Relaxed structures from a DFT study of an adlayer of N(CH3)3 on Cu(111)

They can include metastable forms and reference structures, such as a clean host or a free molecule. Learned potentials proposed many of the starting structures, and made any amorphous part.

A slab (C9Cu64H27N3), relaxed in rev-vdW-DF2 with the first 32 atoms held:
103
Lattice="10.2041 0 0 -5.102 8.837 0 0 0 25" pbc="T T F"
Cu 1.276 0.736 6
Cu 3.826 0.736 6
Cu 6.378 0.736 6
Cu 8.929 0.736 6
Cu 0 2.946 6
Cu 2.551 2.946 6
Cu 5.102 2.946 6
Cu 7.653 2.946 6
Cu -1.276 5.155 6
Cu 1.275 5.155 6
Cu 3.826 5.155 6
Cu 6.378 5.155 6
Cu -2.551 7.364 6
Cu 0 7.364 6
Cu 2.551 7.364 6
Cu 5.102 7.364 6
Cu 0 0 8.083
Cu 2.551 0 8.083
Cu 5.102 0 8.083
Cu 7.653 0 8.083
Cu -1.276 2.209 8.083
Cu 1.275 2.209 8.083
Cu 3.826 2.209 8.083
Cu 6.378 2.209 8.083
Cu -2.551 4.418 8.083
Cu 0 4.418 8.083
Cu 2.551 4.418 8.083
Cu 5.102 4.418 8.083
Cu -3.827 6.628 8.083
Cu -1.276 6.628 8.083
Cu 1.276 6.628 8.083
Cu 3.826 6.628 8.083
Cu -0.031 1.494 10.124
Cu -1.316 3.705 10.128
Cu 6.335 3.701 10.139
Cu -2.592 5.915 10.141
Cu -0.041 5.913 10.127
Cu 2.517 5.907 10.124
Cu 5.068 5.908 10.134
Cu -3.857 8.124 10.136
Cu -1.314 8.129 10.139
Cu 3.794 8.12 10.132
Cu 2.52 1.52 10.18
Cu 5.089 1.48 10.187
Cu 7.598 1.484 10.176
Cu 1.256 3.694 10.172
Cu 3.771 3.686 10.179
Cu 1.239 8.142 10.174
Cu 1.228 0.755 12.185
Cu 3.784 0.762 12.2
Cu 8.913 0.759 12.162
Cu -0.077 2.965 12.159
Cu 5.059 2.971 12.2
Cu 7.604 2.984 12.189
Cu -1.329 5.185 12.19
Cu 1.219 5.213 12.162
Cu 3.79 5.191 12.18
Cu 6.332 5.179 12.205
Cu -2.596 7.394 12.205
Cu -0.059 7.383 12.181
Cu 2.526 7.366 12.165
Cu 5.071 7.383 12.193
Cu 6.367 0.737 12.429
Cu 2.472 2.998 12.423
H 0.072 2.937 14.75
H 0.62 4.633 14.733
H 3.087 7.923 14.746
N 6.649 0.534 14.78
H 8.749 0.778 14.764
N 2.169 3.195 14.771
H 1.667 1.151 14.936
H 2.933 5.156 14.894
H -2.203 5.735 14.895
H 5.914 6.937 14.863
H 0.771 7.416 14.875
H 3.402 1.504 15.027
H 5.426 2.229 15.038
H 7.169 2.57 14.969
H 4.162 3.879 14.982
H -0.457 8.693 15.004
C 7.993 0.085 15.166
C 0.821 3.636 15.154
C 2.41 1.859 15.33
C 3.149 4.156 15.3
C 0.562 8.411 15.299
C 6.413 1.866 15.35
C 6.023 7.146 15.94
C -2.111 5.942 15.974
H -1.042 6.008 16.226
H -4.655 8.116 16.155
H 8.089 0.041 16.272
H 0.72 3.678 16.26
N -2.773 7.195 16.296
H 2.352 1.874 16.44
H 3.108 4.194 16.41
H 0.616 8.354 16.408
H 6.461 1.84 16.46
H -2.546 5.077 16.533
H 5.469 6.357 16.506
C -2.595 7.544 17.695
H -1.522 7.626 17.927
H -3.071 8.514 17.903
H -3.04 6.787 18.384

A slab (C9Cu64H27N3), relaxed in rev-vdW-DF2 with the first 32 atoms held:
103
Lattice="10.2041 0 0 -5.102 8.837 0 0 0 25" pbc="T T F"
Cu 1.276 0.736 6
Cu 3.826 0.736 6
Cu 6.378 0.736 6
Cu 8.929 0.736 6
Cu 0 2.946 6
Cu 2.551 2.946 6
Cu 5.102 2.946 6
Cu 7.653 2.946 6
Cu -1.276 5.155 6
Cu 1.275 5.155 6
Cu 3.826 5.155 6
Cu 6.378 5.155 6
Cu -2.551 7.364 6
Cu 0 7.364 6
Cu 2.551 7.364 6
Cu 5.102 7.364 6
Cu 0 0 8.083
Cu 2.551 0 8.083
Cu 5.102 0 8.083
Cu 7.653 0 8.083
Cu -1.276 2.209 8.083
Cu 1.275 2.209 8.083
Cu 3.826 2.209 8.083
Cu 6.378 2.209 8.083
Cu -2.551 4.418 8.083
Cu 0 4.418 8.083
Cu 2.551 4.418 8.083
Cu 5.102 4.418 8.083
Cu -3.827 6.628 8.083
Cu -1.276 6.628 8.083
Cu 1.276 6.628 8.083
Cu 3.826 6.628 8.083
Cu -0.037 1.491 10.131
Cu 5.07 1.5 10.14
Cu 7.615 1.495 10.134
Cu -1.315 3.704 10.123
Cu -0.03 5.915 10.126
Cu 2.525 5.91 10.139
Cu -3.862 8.116 10.126
Cu -1.304 8.126 10.128
Cu 1.246 8.124 10.14
Cu 3.792 8.115 10.137
Cu 2.516 1.516 10.178
Cu 1.257 3.693 10.176
Cu 3.768 3.691 10.187
Cu 6.336 3.728 10.18
Cu -2.602 5.903 10.171
Cu 5.087 5.895 10.183
Cu 1.215 0.74 12.164
Cu 3.797 0.76 12.193
Cu 6.335 0.765 12.203
Cu 8.874 0.755 12.193
Cu -0.074 2.965 12.164
Cu 5.057 2.973 12.199
Cu 7.615 2.959 12.181
Cu -1.284 5.177 12.161
Cu 1.234 5.199 12.182
Cu 3.782 5.177 12.199
Cu -2.581 7.42 12.159
Cu -0.036 7.396 12.19
Cu 2.511 7.389 12.202
Cu 5.054 7.398 12.19
Cu 2.468 2.957 12.433
Cu 6.377 5.198 12.427
H -1.487 5.965 14.745
H 1.292 0.889 14.774
H 0.113 2.224 14.752
N 2.14 2.826 14.783
N 6.694 5.354 14.772
H -2.672 7.295 14.765
H 8.149 0.298 14.9
H 8 3.705 14.895
H 0.843 4.482 14.875
H 5.183 6.82 14.937
H 0.9 8.047 14.865
H 3.636 1.351 14.975
H 4.219 3.029 15.041
H 6.277 3.287 14.969
H 2.564 4.899 15
H 4.61 5.144 15.015
C 1.074 1.893 15.172
C -2.451 6.292 15.165
C 7.025 4.021 15.296
C 1.808 4.162 15.299
C 5.416 5.818 15.327
C 3.409 2.359 15.354
C 1.006 7.818 15.938
C 8.245 0.063 15.974
H 0.477 6.875 16.145
H 4.21 8.764 16.207
H 0.989 1.836 16.279
H -2.368 6.351 16.272
N 2.413 7.681 16.28
H 7.072 4.031 16.406
H 1.732 4.148 16.407
H 5.452 5.855 16.437
H 3.363 2.332 16.464
H 0.506 8.63 16.521
H 7.872 0.94 16.558
C 2.583 7.299 17.671
H 2.06 6.35 17.865
H 3.652 7.158 17.892
H 2.182 8.065 18.376
